Relaxed structures from a DFT study of a Ge dangling bond (backed by two Ge and one O) near the interface of GeO2 on Ge(001)

They can include metastable forms and reference structures, such as a clean host or a free molecule. Learned potentials proposed many of the starting structures, and made any amorphous part.

A reaction's end (Ge124H7O64, net moment 1 μB), relaxed in r2SCAN:
195
Lattice="11.3532 0 0 0 11.3532 0 0.4811 -0.3806 28.5721" pbc="T T T"
H 4.339 9.263 0.043
O 5.077 4.716 0.096
O 5.753 0.589 0.567
O 3.161 2.818 0.805
O 8.58 8.227 0.779
H 11.15 5.413 1.008
Ge 7.184 1.371 1.3
Ge 2.024 7.441 1.308
Ge 9.75 9.49 1.285
Ge 1.971 1.64 1.42
Ge 4.288 4.002 1.508
Ge 10.189 4.35 1.533
Ge 3.87 9.161 1.474
Ge 7.47 7.104 1.66
Ge 0.196 8.424 2.644
Ge 8.604 11.201 2.626
Ge 0.201 2.745 2.744
Ge 2.967 5.633 2.727
Ge 3.072 11.178 2.681
Ge 5.921 2.785 2.839
Ge 5.754 8.357 2.838
Ge 8.769 5.599 3.026
Ge 4.509 1.244 4.149
Ge 10.092 1.26 4.065
Ge 1.547 9.889 4.13
Ge 1.586 4.192 4.171
Ge 7.212 9.859 4.151
Ge 7.287 4.168 4.303
Ge 4.428 6.903 4.253
Ge 10.247 7.056 4.251
Ge 3.058 2.728 5.514
Ge 3.001 8.429 5.544
Ge 8.715 8.468 5.548
Ge 8.749 2.695 5.577
Ge 0.148 11.267 5.568
Ge 5.891 11.256 5.64
Ge 0.25 5.592 5.656
Ge 5.853 5.554 5.692
Ge 1.614 1.339 6.944
Ge 7.336 1.31 7.028
Ge 4.444 4.105 7.039
Ge 10.156 4.144 6.997
Ge 1.666 7.01 7.038
Ge 7.32 7.032 6.985
Ge 4.446 9.818 6.988
Ge 10.117 9.851 7.018
Ge 3.036 -0.084 8.361
Ge 0.241 2.748 8.409
Ge 5.91 2.722 8.426
Ge 3.074 5.58 8.449
Ge 8.735 5.593 8.374
Ge 0.213 8.418 8.405
Ge 5.9 8.429 8.411
Ge 8.739 -0.088 8.462
Ge 4.464 1.304 9.803
Ge 10.194 1.332 9.845
Ge 7.338 4.181 9.796
Ge 4.526 6.994 9.849
Ge 10.153 6.989 9.814
Ge 1.657 9.838 9.79
Ge 1.647 4.159 9.852
Ge 7.307 9.84 9.858
Ge 0.271 -0.117 11.223
Ge 5.858 -0.093 11.242
Ge 3.102 2.741 11.243
Ge 8.778 2.801 11.208
Ge 0.215 5.583 11.241
Ge 8.759 8.415 11.242
Ge 3.103 8.457 11.216
Ge 5.949 5.565 11.25
Ge 7.293 1.403 12.546
Ge 1.712 1.272 12.634
Ge 1.671 7.027 12.581
Ge 10.205 9.836 12.643
Ge 4.532 4.155 12.674
Ge 10.181 4.172 12.701
Ge 7.366 6.98 12.664
Ge 4.48 9.853 12.721
Ge 8.718 -0.009 13.878
Ge 0.293 2.672 14.004
Ge 3.087 5.624 13.987
Ge 5.964 2.744 14.114
Ge 8.784 5.617 14.14
Ge 0.328 8.425 14.063
Ge 5.937 8.398 14.055
Ge 3.092 -0.066 14.193
Ge 1.758 4.095 15.345
Ge 7.413 9.881 15.307
Ge 10.169 1.267 15.368
Ge 4.432 7.045 15.468
Ge 10.286 7.023 15.524
Ge 4.627 1.279 15.604
Ge 7.37 4.182 15.565
Ge 1.677 9.819 15.626
Ge 9.273 8.97 16.576
Ge 11.503 5.251 16.728
Ge 11.02 10.781 16.712
Ge 9.079 2.92 16.807
Ge 3.424 3.048 16.843
Ge 5.71 5.479 16.83
Ge 6.077 11.114 16.894
Ge 3.035 8.332 17.029
O 10.266 4.132 17.315
O 4.529 4.302 17.475
H 6.96 0.609 17.813
O 6.429 6.437 18.146
O 1.067 5.496 18.24
O 8.493 8.711 18.151
O 10.933 0.205 18.32
O 2.596 2.409 18.275
Ge 4.676 9.653 18.299
O 8.616 2.23 18.378
H 0.843 4.781 18.871
H 1.943 6.535 19.124
O 3.913 11.004 19.164
O 6.714 3.869 19.512
O 10.7 7.52 19.636
O 5.508 8.739 19.583
Ge 6.337 7.208 19.72
O 2.267 7.272 19.698
Ge 9.188 8.411 19.725
O 1.06 9.783 19.823
Ge 8.258 3.076 19.856
Ge 11.031 10.855 19.911
Ge 2.58 2.861 19.96
O 0.987 3.564 20.201
O 3.775 4.1 20.253
O 9.554 4.16 20.324
Ge 0.881 8.113 20.316
O 9.598 9.969 20.436
O 7.908 7.499 20.476
Ge 5.448 4.372 20.643
Ge 3.949 0.148 20.825
O 5.579 6.097 20.86
O 11.328 0.834 20.968
O 2.798 1.457 20.969
O 5.566 0.69 21.231
O 8.026 1.934 21.158
Ge 11.004 3.958 21.286
O 3.507 10.147 21.825
O 11.424 5.529 21.861
Ge 6.521 1.892 22.059
O 5.815 3.5 22.121
O 0.854 8.153 22.062
O 10.753 2.88 22.628
O 5.615 8.292 22.623
Ge 11.143 1.169 22.668
Ge 11.63 6.813 23.01
Ge 4.377 9.443 23.157
O 9.918 0.128 23.289
O 3.341 2.788 23.533
O 10.092 7.37 23.631
O 1.196 0.968 23.692
O 6.908 1.501 23.699
H 3.834 3.543 23.879
O 7.485 6.202 23.892
Ge 5.963 7.083 23.87
O 4.485 6.103 24.046
O 3.165 8.644 24.129
O 4.988 10.793 24.084
O 1.492 6.355 24.189
Ge 6.508 0.077 24.617
Ge 2.072 2.201 24.571
O 7.867 10.326 24.63
Ge 9.029 6.547 24.745
Ge 3.065 6.988 24.669
Ge 9.463 -0.309 24.928
O 1.028 3.55 24.931
O 9.99 5.132 25.135
O 5.925 8.197 25.237
O 10.454 9.721 25.489
H 9.441 0.869 25.88
O 2.808 1.462 25.973
Ge 11.244 4.273 26.02
O 8.619 7.534 26.135
O 6.347 0.668 26.259
O 3.059 6.82 26.409
O 1.649 10.166 26.469
Ge 6.982 7.99 26.6
O 10.415 2.955 26.834
Ge 11.465 9.439 26.869
O 11.725 7.722 26.986
Ge 2.619 0.125 27.062
O 0.838 5.108 27.24
O 6.278 6.604 27.388
Ge 1.677 6.647 27.498
O 6.874 9.47 27.516
O 4.154 10.742 27.47
Ge 5.89 10.946 27.547
O 8.174 4.409 27.622
Ge 9.352 3.227 28.217
O 10.725 9.96 28.373
O 1.756 0.657 28.488
O 8.546 1.679 28.493
Ge 6.959 5.387 28.46

A reaction's end (Ge124H7O64, net moment 1 μB), relaxed in r2SCAN under constraints:
195
Lattice="11.3532 0 0 0 11.3532 0 0.4811 -0.3806 28.5721" pbc="T T T"
H 4.338 9.261 0.042
O 5.079 4.716 0.095
O 5.754 0.589 0.567
O 3.163 2.817 0.805
O 8.582 8.227 0.78
H 11.148 5.415 1.007
Ge 7.185 1.372 1.299
Ge 2.025 7.441 1.308
Ge 9.751 9.491 1.286
Ge 1.972 1.64 1.42
Ge 4.289 4.002 1.507
Ge 10.189 4.351 1.531
Ge 3.871 9.16 1.474
Ge 7.471 7.104 1.659
Ge 0.197 8.424 2.645
Ge 8.605 11.202 2.626
Ge 0.201 2.746 2.742
Ge 2.968 5.633 2.726
Ge 3.073 11.178 2.68
Ge 5.922 2.785 2.838
Ge 5.755 8.357 2.837
Ge 8.769 5.599 3.025
Ge 4.509 1.245 4.148
Ge 10.093 1.262 4.065
Ge 1.548 9.891 4.129
Ge 1.586 4.193 4.169
Ge 7.212 9.86 4.15
Ge 7.287 4.168 4.303
Ge 4.428 6.904 4.252
Ge 10.247 7.056 4.251
Ge 3.058 2.729 5.512
Ge 3.001 8.43 5.544
Ge 8.715 8.469 5.548
Ge 8.749 2.696 5.577
Ge 0.148 11.268 5.568
Ge 5.891 11.257 5.639
Ge 0.249 5.593 5.655
Ge 5.852 5.555 5.691
Ge 1.614 1.34 6.943
Ge 7.335 1.312 7.027
Ge 4.443 4.106 7.038
Ge 10.155 4.146 6.997
Ge 1.665 7.011 7.036
Ge 7.32 7.033 6.984
Ge 4.446 9.82 6.988
Ge 10.116 9.852 7.017
Ge 3.035 -0.082 8.36
Ge 0.241 2.75 8.408
Ge 5.909 2.723 8.425
Ge 3.073 5.581 8.448
Ge 8.734 5.595 8.374
Ge 0.212 8.419 8.404
Ge 5.899 8.43 8.41
Ge 8.737 -0.087 8.461
Ge 4.463 1.306 9.802
Ge 10.192 1.334 9.843
Ge 7.336 4.183 9.794
Ge 4.524 6.996 9.847
Ge 10.151 6.991 9.813
Ge 1.656 9.84 9.788
Ge 1.646 4.16 9.852
Ge 7.306 9.842 9.858
Ge 0.269 -0.115 11.22
Ge 5.856 -0.092 11.242
Ge 3.101 2.742 11.243
Ge 8.775 2.802 11.207
Ge 0.214 5.584 11.239
Ge 5.946 5.566 11.248
Ge 8.757 8.417 11.242
Ge 3.102 8.458 11.215
Ge 7.291 1.405 12.546
Ge 1.71 1.271 12.632
Ge 1.669 7.029 12.58
Ge 10.203 9.84 12.641
Ge 4.531 4.156 12.674
Ge 10.18 4.173 12.699
Ge 7.361 6.982 12.661
Ge 4.478 9.854 12.721
Ge 8.716 -0.006 13.879
Ge 0.291 2.671 14
Ge 3.086 5.626 13.986
Ge 5.961 2.745 14.115
Ge 8.778 5.617 14.135
Ge 0.328 8.431 14.059
Ge 5.933 8.399 14.057
Ge 3.088 -0.066 14.193
Ge 1.758 4.093 15.341
Ge 7.409 9.885 15.308
Ge 10.168 1.27 15.37
Ge 4.428 7.046 15.471
Ge 10.274 7.035 15.512
Ge 4.62 1.282 15.606
Ge 7.368 4.184 15.565
Ge 1.675 9.82 15.628
Ge 9.268 8.976 16.578
Ge 11.489 5.255 16.696
Ge 11.018 10.784 16.714
Ge 9.078 2.926 16.808
Ge 3.418 3.05 16.85
Ge 5.707 5.479 16.831
Ge 6.071 11.117 16.893
Ge 3.03 8.331 17.036
O 10.264 4.143 17.314
O 4.53 4.299 17.478
H 6.957 0.61 17.812
O 6.428 6.435 18.147
O 1.127 5.488 18.246
O 8.493 8.707 18.152
O 10.928 0.204 18.323
O 2.599 2.403 18.282
Ge 4.676 9.652 18.301
O 8.617 2.235 18.378
H 0.857 4.785 18.871
H 1.945 6.532 19.119
O 3.914 11.003 19.165
O 6.713 3.868 19.514
O 10.705 7.516 19.632
O 5.512 8.739 19.583
Ge 6.338 7.206 19.721
O 2.272 7.277 19.69
Ge 9.191 8.405 19.725
O 1.06 9.783 19.822
Ge 8.257 3.077 19.859
Ge 11.029 10.852 19.914
Ge 2.579 2.859 19.965
O 0.985 3.553 20.213
O 3.773 4.098 20.259
O 9.553 4.16 20.328
Ge 0.886 8.111 20.313
O 9.598 9.963 20.438
O 7.91 7.493 20.475
Ge 5.447 4.371 20.646
Ge 3.95 0.147 20.827
O 5.579 6.097 20.861
O 11.325 0.831 20.972
O 2.799 1.454 20.973
O 5.566 0.688 21.233
O 8.026 1.931 21.157
Ge 11.002 3.954 21.292
O 3.508 10.145 21.825
O 11.421 5.526 21.866
Ge 6.522 1.89 22.06
O 5.817 3.499 22.123
O 0.856 8.151 22.059
O 10.745 2.876 22.633
O 5.617 8.292 22.624
Ge 11.14 1.166 22.671
Ge 11.632 6.813 23.01
Ge 4.378 9.442 23.158
O 9.917 0.12 23.29
O 3.342 2.781 23.532
O 10.094 7.372 23.632
O 1.193 0.965 23.695
O 6.913 1.498 23.699
H 3.836 3.536 23.877
O 7.487 6.202 23.892
Ge 5.965 7.082 23.87
O 4.487 6.104 24.047
O 3.166 8.645 24.131
O 4.989 10.793 24.085
O 1.493 6.356 24.19
Ge 6.509 0.075 24.618
Ge 2.072 2.199 24.57
O 7.867 10.322 24.634
Ge 9.031 6.548 24.745
Ge 3.066 6.989 24.669
Ge 9.463 -0.313 24.93
O 1.032 3.552 24.929
O 9.992 5.133 25.135
O 5.926 8.197 25.238
O 10.455 9.718 25.491
H 9.441 0.866 25.881
O 2.807 1.461 25.973
Ge 11.247 4.273 26.018
O 8.62 7.534 26.136
O 6.347 0.668 26.259
O 3.061 6.82 26.41
O 1.651 10.163 26.471
Ge 6.983 7.99 26.601
O 10.417 2.954 26.832
Ge 11.466 9.438 26.871
O 11.726 7.721 26.991
Ge 2.619 0.124 27.063
O 0.841 5.107 27.239
O 6.279 6.604 27.388
Ge 1.679 6.645 27.499
O 6.874 9.47 27.518
O 4.155 10.742 27.473
Ge 5.891 10.946 27.548
O 8.175 4.408 27.62
Ge 9.354 3.226 28.215
O 10.727 9.961 28.375
O 1.756 0.657 28.488
O 8.549 1.678 28.492
Ge 6.961 5.386 28.459

A reaction's end (Ge124H7O64, net moment 1 μB), relaxed in r2SCAN:
195
Lattice="11.3532 0 0 0 11.3532 0 0.4811 -0.3806 28.5721" pbc="T T T"
H 4.294 9.338 0.045
O 4.984 4.892 0.142
O 10.736 10.183 0.081
O 5.777 0.523 0.53
O 3.167 2.843 0.834
O 8.63 8.255 0.779
H 11.131 5.414 0.981
Ge 7.176 1.33 1.296
Ge 1.993 7.455 1.262
Ge 1.972 1.666 1.446
Ge 9.815 9.455 1.406
Ge 4.273 4.053 1.53
Ge 10.171 4.363 1.536
Ge 3.836 9.189 1.478
Ge 7.469 7.147 1.622
Ge 2.92 5.658 2.741
Ge 0.197 8.367 2.74
Ge 3.035 11.19 2.717
Ge 8.593 11.195 2.656
Ge 0.177 2.765 2.762
Ge 5.906 2.783 2.819
Ge 5.732 8.376 2.828
Ge 8.733 5.62 3.016
Ge 10.06 1.28 4.09
Ge 4.478 1.267 4.166
Ge 1.543 4.218 4.202
Ge 1.522 9.891 4.175
Ge 7.177 9.868 4.175
Ge 7.251 4.179 4.298
Ge 4.39 6.932 4.259
Ge 10.201 7.03 4.314
Ge 3.015 2.747 5.539
Ge 8.701 2.714 5.6
Ge 2.969 8.443 5.588
Ge 8.664 8.474 5.586
Ge 0.102 11.276 5.598
Ge 0.195 5.583 5.72
Ge 5.803 5.562 5.696
Ge 5.848 11.272 5.666
Ge 1.558 1.359 6.976
Ge 7.25 7.046 7.015
Ge 4.394 9.845 7.03
Ge 7.277 1.338 7.061
Ge 4.389 4.13 7.068
Ge 10.086 4.15 7.052
Ge 1.604 7.036 7.082
Ge 10.055 9.874 7.056
Ge 2.971 -0.061 8.403
Ge 8.658 5.615 8.416
Ge 8.67 -0.063 8.504
Ge 5.843 2.745 8.47
Ge 0.167 2.752 8.454
Ge 3.004 5.595 8.486
Ge 5.827 8.443 8.454
Ge 0.143 8.45 8.459
Ge 4.388 1.329 9.853
Ge 10.108 1.36 9.907
Ge 1.563 4.177 9.889
Ge 7.254 4.219 9.851
Ge 4.43 7.022 9.896
Ge 10.066 7.018 9.861
Ge 1.573 9.89 9.852
Ge 7.226 9.867 9.896
Ge 5.776 -0.075 11.297
Ge 11.535 -0.063 11.311
Ge 2.998 2.755 11.289
Ge 8.696 2.846 11.27
Ge 5.839 5.591 11.307
Ge 11.479 5.601 11.281
Ge 8.658 8.441 11.29
Ge 2.997 8.48 11.269
Ge 7.196 1.453 12.595
Ge 1.551 7.052 12.64
Ge 4.397 4.179 12.72
Ge 7.242 7.022 12.719
Ge 10.101 9.861 12.692
Ge 1.611 1.347 12.751
Ge 10.108 4.216 12.779
Ge 4.377 9.869 12.769
Ge 8.639 0.048 13.912
Ge 2.985 5.677 14.049
Ge 5.808 8.418 14.142
Ge 11.531 8.422 14.132
Ge 2.968 -0.073 14.244
Ge 5.806 2.76 14.156
Ge 11.589 2.796 14.175
Ge 8.668 5.659 14.175
Ge 7.281 9.964 15.305
Ge 10.091 1.312 15.428
Ge 7.213 4.233 15.543
Ge 4.29 7.075 15.584
Ge 10.072 7.101 15.627
Ge 4.49 1.261 15.651
Ge 1.511 9.842 15.658
Ge 1.793 4.39 15.764
Ge 9.092 9.114 16.635
Ge 8.85 2.906 16.762
H 2.404 5.434 16.843
Ge 10.926 10.833 16.803
Ge 5.623 5.499 16.909
Ge 5.936 11.113 16.934
Ge 3.397 3.008 16.996
Ge 11.2 5.346 16.961
Ge 2.859 8.413 17.144
O 9.908 4.211 17.324
O 4.696 4.109 17.537
H 6.777 0.617 17.877
O 1.879 7.226 18.076
O 6.311 6.491 18.226
O 8.207 9.142 18.197
O 8.454 2.141 18.318
Ge 4.541 9.704 18.382
O 11.094 0.092 18.473
O 2.554 2.485 18.47
O 0.329 5.502 18.742
O 10.313 7.572 18.988
H 10.953 5.044 19.214
O 3.826 11.078 19.256
Ge 0.69 7.453 19.408
O 1.105 9.208 19.508
O 6.924 4.046 19.603
Ge 9.041 8.588 19.634
O 5.303 8.735 19.669
Ge 8.335 3.011 19.821
Ge 6.261 7.282 19.795
Ge 11.358 10.484 19.92
Ge 2.739 2.984 20.135
O 9.857 3.822 20.181
O 3.93 4.257 20.195
O 7.841 7.661 20.474
O 9.812 9.871 20.537
Ge 5.585 4.428 20.699
O 1.26 3.642 20.752
Ge 4.034 0.189 20.916
O 5.687 6.144 21.012
O 0.755 0.17 21.087
O 8.074 1.903 21.134
O 0.92 7.027 21.112
O 3.168 1.667 21.18
O 5.719 0.54 21.281
Ge 11.039 3.563 21.473
O 3.5 10.233 21.92
Ge 6.585 1.849 22.05
O 5.852 3.438 22.107
O 10.683 2.171 22.437
O 10.846 4.954 22.475
O 5.655 8.39 22.531
Ge 11.612 0.702 22.671
Ge 11.681 6.471 22.658
Ge 4.43 9.487 23.187
O 10.612 10.843 23.402
O 10.385 7.387 23.465
O 7.642 6.32 23.627
O 1.645 0.989 23.678
O 6.97 1.536 23.704
O 3.442 3.122 23.713
O 1.692 6.247 23.733
Ge 6.077 7.121 23.693
O 4.625 6.106 23.894
O 3.219 8.62 24.102
O 5.074 10.799 24.147
H 3.95 3.809 24.162
O 8.019 10.378 24.413
Ge 9.178 6.628 24.518
Ge 3.138 6.914 24.467
Ge 6.631 0.076 24.586
Ge 2.188 2.348 24.629
Ge 9.607 -0.29 24.828
O 0.853 3.464 24.826
O 6.022 8.192 25.099
O 9.897 5.173 25.171
H 9.532 1.152 25.286
O 8.721 7.625 25.895
Ge 11.172 4.279 25.964
O 2.87 1.687 26.099
O 10.151 9.989 26.086
O 3.044 6.616 26.192
O 6.537 0.61 26.252
O 1.597 10.413 26.335
Ge 7.091 7.975 26.448
O 0.532 7.837 26.718
O 10.382 2.969 26.829
Ge 2.673 0.238 27.041
Ge 11.565 9.537 26.958
O 0.779 5.154 27.149
O 6.421 6.553 27.201
Ge 1.695 6.661 27.343
O 4.198 10.775 27.347
O 6.873 9.392 27.451
Ge 5.944 10.899 27.494
O 8.082 4.285 27.683
Ge 9.345 3.188 28.236
Ge 6.955 5.417 28.423
O 1.817 0.66 28.505
O 8.619 1.603 28.531

A reaction's end (Ge124H7O64, net moment 1 μB), relaxed in HSE06:
195
Lattice="11.3532 0 0 0 11.3532 0 0.4811 -0.3806 28.5721" pbc="T T T"
O 5.004 4.846 0.135
H 4.33 9.29 0.069
O 5.81 0.552 0.582
O 3.155 2.836 0.848
O 8.571 8.242 0.811
H 11.155 5.439 1.038
Ge 7.209 1.362 1.328
Ge 2.026 7.432 1.299
Ge 9.759 9.479 1.321
Ge 1.963 1.658 1.444
Ge 4.275 4.034 1.525
Ge 10.185 4.37 1.539
Ge 3.853 9.17 1.501
Ge 7.448 7.119 1.663
Ge 0.186 8.397 2.66
Ge 3.039 11.183 2.709
Ge 8.601 11.191 2.662
Ge 0.174 2.752 2.761
Ge 5.907 2.785 2.834
Ge 2.938 5.637 2.758
Ge 5.728 8.356 2.865
Ge 8.734 5.599 3.029
Ge 10.065 1.268 4.093
Ge 1.511 9.883 4.148
Ge 4.477 1.258 4.159
Ge 1.544 4.201 4.198
Ge 7.178 9.864 4.175
Ge 7.251 4.17 4.316
Ge 4.387 6.912 4.284
Ge 10.208 7.051 4.268
Ge 3.014 2.728 5.532
Ge 8.701 2.695 5.6
Ge 2.949 8.43 5.577
Ge 8.668 8.463 5.568
Ge 0.103 11.259 5.591
Ge 5.806 5.546 5.711
Ge 0.191 5.59 5.683
Ge 5.843 11.26 5.659
Ge 1.559 1.339 6.964
Ge 10.091 4.147 7.027
Ge 7.261 7.032 7.005
Ge 4.388 9.828 7.013
Ge 10.056 9.853 7.042
Ge 7.275 1.317 7.054
Ge 4.389 4.101 7.063
Ge 1.595 7.015 7.069
Ge 2.966 -0.083 8.391
Ge 0.171 2.742 8.43
Ge 8.658 5.591 8.405
Ge 5.828 8.424 8.432
Ge 11.484 8.419 8.444
Ge 8.666 -0.091 8.485
Ge 5.84 2.716 8.465
Ge 3 5.569 8.464
Ge 4.378 1.304 9.846
Ge 7.254 4.188 9.836
Ge 1.574 9.847 9.824
Ge 10.11 1.336 9.867
Ge 1.571 4.153 9.877
Ge 4.435 6.989 9.862
Ge 10.057 6.991 9.855
Ge 7.223 9.842 9.88
Ge 8.697 2.803 11.24
Ge 3.003 8.435 11.235
Ge 5.759 -0.115 11.276
Ge 11.534 -0.101 11.256
Ge 3.006 2.739 11.292
Ge 5.828 5.557 11.283
Ge 11.486 5.577 11.261
Ge 8.641 8.41 11.283
Ge 7.176 1.416 12.553
Ge 1.572 7.017 12.623
Ge 1.606 1.286 12.698
Ge 4.411 4.162 12.738
Ge 10.116 4.171 12.729
Ge 7.212 6.984 12.703
Ge 4.369 9.811 12.746
Ge 10.107 9.838 12.652
Ge 8.604 -0.008 13.857
Ge 5.839 2.727 14.144
Ge 11.578 2.719 14.103
Ge 2.94 5.612 14.082
Ge 8.679 5.618 14.105
Ge 11.559 8.414 14.083
Ge 2.977 -0.113 14.202
Ge 5.749 8.344 14.155
Ge 10.03 1.289 15.346
Ge 7.287 9.878 15.267
Ge 7.26 4.219 15.515
Ge 10.153 7.002 15.51
Ge 4.47 1.24 15.603
Ge 1.637 4.153 15.553
Ge 4.219 7.003 15.653
Ge 1.509 9.838 15.65
Ge 9.135 8.97 16.523
Ge 10.846 10.803 16.688
Ge 8.923 2.932 16.762
Ge 6.005 -0.21 16.853
Ge 3.352 2.998 16.913
Ge 5.611 5.407 16.872
Ge 11.34 5.364 16.959
Ge 2.895 8.511 17.211
O 4.86 3.853 17.342
O 10.089 4.156 17.258
H 6.879 0.655 17.76
O 8.353 8.812 18.121
O 3.045 5.454 18.161
O 6.349 6.352 18.192
O 10.82 0.191 18.314
O 8.462 2.179 18.305
Ge 4.689 9.737 18.347
O 2.565 2.412 18.397
H 2.487 6.195 18.46
O 1.891 7.671 18.521
H 3.472 5.092 18.955
O 3.973 11.065 19.264
O 10.603 7.59 19.413
O 6.892 3.978 19.645
Ge 9.1 8.475 19.65
O 5.422 8.681 19.575
Ge 6.307 7.19 19.72
Ge 8.334 2.998 19.826
Ge 0.857 8.136 19.864
O 1.011 9.86 19.893
Ge 10.965 10.901 19.913
Ge 2.655 2.877 20.067
O 9.78 3.9 20.137
O 3.985 4.022 20.209
O 7.886 7.516 20.429
O 9.565 9.971 20.436
O 1.25 3.763 20.56
Ge 5.601 4.38 20.751
Ge 4.014 0.184 20.923
O 5.593 6.112 20.92
O 11.355 0.863 20.953
O 2.888 1.498 21.089
O 8.086 1.891 21.151
O 5.633 0.693 21.327
Ge 11.043 3.883 21.327
O 1.253 7.585 21.467
O 3.559 10.188 21.907
O 10.926 5.442 22.044
Ge 6.628 1.88 22.111
O 5.931 3.487 22.206
O 5.705 8.37 22.597
Ge 11.226 1.137 22.674
O 10.737 2.805 22.656
Ge 0.441 6.734 22.775
Ge 4.461 9.464 23.2
O 10.082 0.004 23.276
O 3.412 2.865 23.62
O 10.458 7.537 23.612
O 1.301 1 23.667
O 7.03 1.49 23.74
O 7.723 6.395 23.721
Ge 6.136 7.146 23.793
O 1.733 6.259 23.852
H 3.95 3.542 24.041
O 4.691 6.122 23.988
O 3.27 8.604 24.136
O 5.079 10.799 24.137
Ge 2.122 2.232 24.595
Ge 9.257 6.708 24.611
Ge 3.201 6.915 24.56
O 7.96 10.348 24.648
Ge 6.597 0.083 24.66
Ge 9.555 -0.291 24.921
O 1.026 3.534 24.943
O 10.075 5.245 25.108
O 6.061 8.215 25.182
O 10.511 9.776 25.578
H 9.534 0.96 25.775
O 2.835 1.488 25.999
Ge 11.247 4.3 26.001
O 8.748 7.617 26.027
O 6.431 0.658 26.298
O 3.074 6.667 26.282
Ge 7.114 8.005 26.539
O 1.716 10.191 26.499
O 10.37 3.011 26.803
O 0.487 7.736 26.943
Ge 11.55 9.445 26.91
Ge 2.676 0.151 27.086
O 0.84 5.111 27.233
O 6.416 6.601 27.287
Ge 1.744 6.613 27.445
O 6.91 9.446 27.499
O 4.213 10.774 27.474
Ge 5.948 10.927 27.565
O 8.11 4.338 27.684
Ge 9.358 3.224 28.227
O 10.826 9.914 28.431
O 1.797 0.674 28.498
Ge 6.949 5.41 28.451
O 8.621 1.656 28.554
